Relaxed structures from a DFT study of Bi on Sn's site in Zn2SnO4 (P4122)

They can include metastable forms and reference structures, such as a clean host or a free molecule. Learned potentials proposed many of the starting structures, and made any amorphous part.

A periodic cell (BiO64Sn15Zn32, charge -1), relaxed in DD-RSH-CAM:
112
Lattice="6.133 6.133 -8.6148 6.133 -6.133 -8.6148 -6.133 6.133 -8.6148" pbc="T T T"
Zn 4.747 6.135 -23.695
O 4.534 3.207 -21.647
O 4.553 6.044 -21.584
Sn 3.064 4.684 -21.529
Zn 6.126 4.733 -21.529
O 7.717 3.193 -21.43
O 2.932 4.537 -19.483
Sn 7.568 3.061 -19.379
O 6.226 4.56 -19.44
O 6.204 1.578 -19.343
O 9.043 1.59 -19.279
O 2.942 7.72 -19.272
Zn 4.601 4.576 -18.283
O 1.395 3.023 -17.38
O 7.729 0.091 -17.277
O 7.743 2.937 -17.33
O 1.573 6.224 -17.28
O 1.587 9.033 -17.331
O 10.672 0.092 -17.175
Bi 3.069 1.316 -17.231
Zn 6.153 1.411 -17.197
Sn 9.201 1.456 -17.226
O 4.559 6.223 -17.171
Sn 3.066 7.566 -17.224
O 4.765 -0.08 -17.108
O 4.74 3.025 -17.071
Zn 1.53 4.575 -16.168
Zn 7.674 4.579 -16.137
Zn 1.499 10.661 -16.144
O 9.354 1.589 -15.172
O 3.191 7.72 -15.177
O -0.073 1.578 -15.11
O 6.093 1.586 -15.081
Sn -1.438 3.061 -15.073
Zn -1.4 6.127 -15.074
Zn 4.737 6.127 -15.069
O -0.099 7.711 -15.122
Sn -1.468 9.194 -15.075
O 9.328 -1.593 -14.968
Zn 4.798 0.008 -15.025
O 3.295 1.578 -14.965
Sn 4.714 3.071 -15.05
O 3.199 4.537 -14.969
O -0.095 4.559 -15.012
O 6.065 4.576 -14.982
O -0.111 10.673 -15
Zn 1.576 1.549 -13.97
Zn 7.718 1.549 -13.981
Zn 1.542 7.676 -13.994
O 4.509 -2.946 -13.029
O -1.585 3.193 -13.021
O 4.568 3.232 -12.991
O -1.572 6.032 -12.981
O 4.54 6.051 -12.974
Sn 3.06 -1.456 -12.925
Zn 6.139 -1.401 -12.92
O 1.572 -0.1 -12.857
O 4.562 -0.113 -12.941
O 7.725 -0.08 -12.862
Sn -3.061 4.678 -12.911
Zn 0.007 4.73 -12.923
Sn 3.069 4.682 -12.923
Zn 6.127 4.728 -12.919
O 1.579 6.043 -12.867
O 7.696 -2.899 -12.846
O 1.599 3.205 -12.808
O 7.755 3.188 -12.807
Zn 4.597 1.552 -11.857
Zn -1.575 7.684 -11.871
Zn 4.545 7.681 -11.857
Zn -1.542 1.543 -11.841
O 2.924 -1.602 -10.872
O 6.201 -1.556 -10.854
O -3.178 4.524 -10.863
O 2.939 4.539 -10.869
O -3.298 7.713 -10.883
O 6.17 -4.547 -10.758
Sn 7.549 -3.063 -10.787
Zn 1.401 -0.007 -10.763
Zn 7.53 -0.006 -10.767
Sn 1.469 3.062 -10.765
Sn 7.597 3.066 -10.763
O 0.111 4.539 -10.837
O 6.211 4.525 -10.849
Zn 1.383 6.135 -10.757
O 0.1 1.578 -10.713
O 2.94 1.588 -10.659
O 6.231 1.578 -10.72
Zn 4.591 -1.554 -9.699
Zn -1.498 4.526 -9.692
Zn 4.601 4.598 -9.692
O 1.581 0.088 -8.657
O 1.595 2.933 -8.713
O -4.761 6.058 -8.727
Zn 6.118 -4.72 -8.634
O 4.552 0.088 -8.564
Zn 0.001 1.393 -8.604
Zn 6.131 1.394 -8.617
Sn 3.067 1.45 -8.609
O 4.521 -3.194 -8.506
O -1.586 2.898 -8.504
O 4.538 2.934 -8.511
Zn 1.532 4.598 -7.53
O 3.192 1.589 -6.561
O -0.098 1.578 -6.5
Sn -1.464 3.066 -6.457
O -2.953 4.526 -6.359
O -0.077 4.523 -6.371
O 3.208 -1.602 -6.35
Zn 1.536 1.552 -5.363
O 1.57 -0.114 -4.281
Zn 1.328 0.011 -2.198
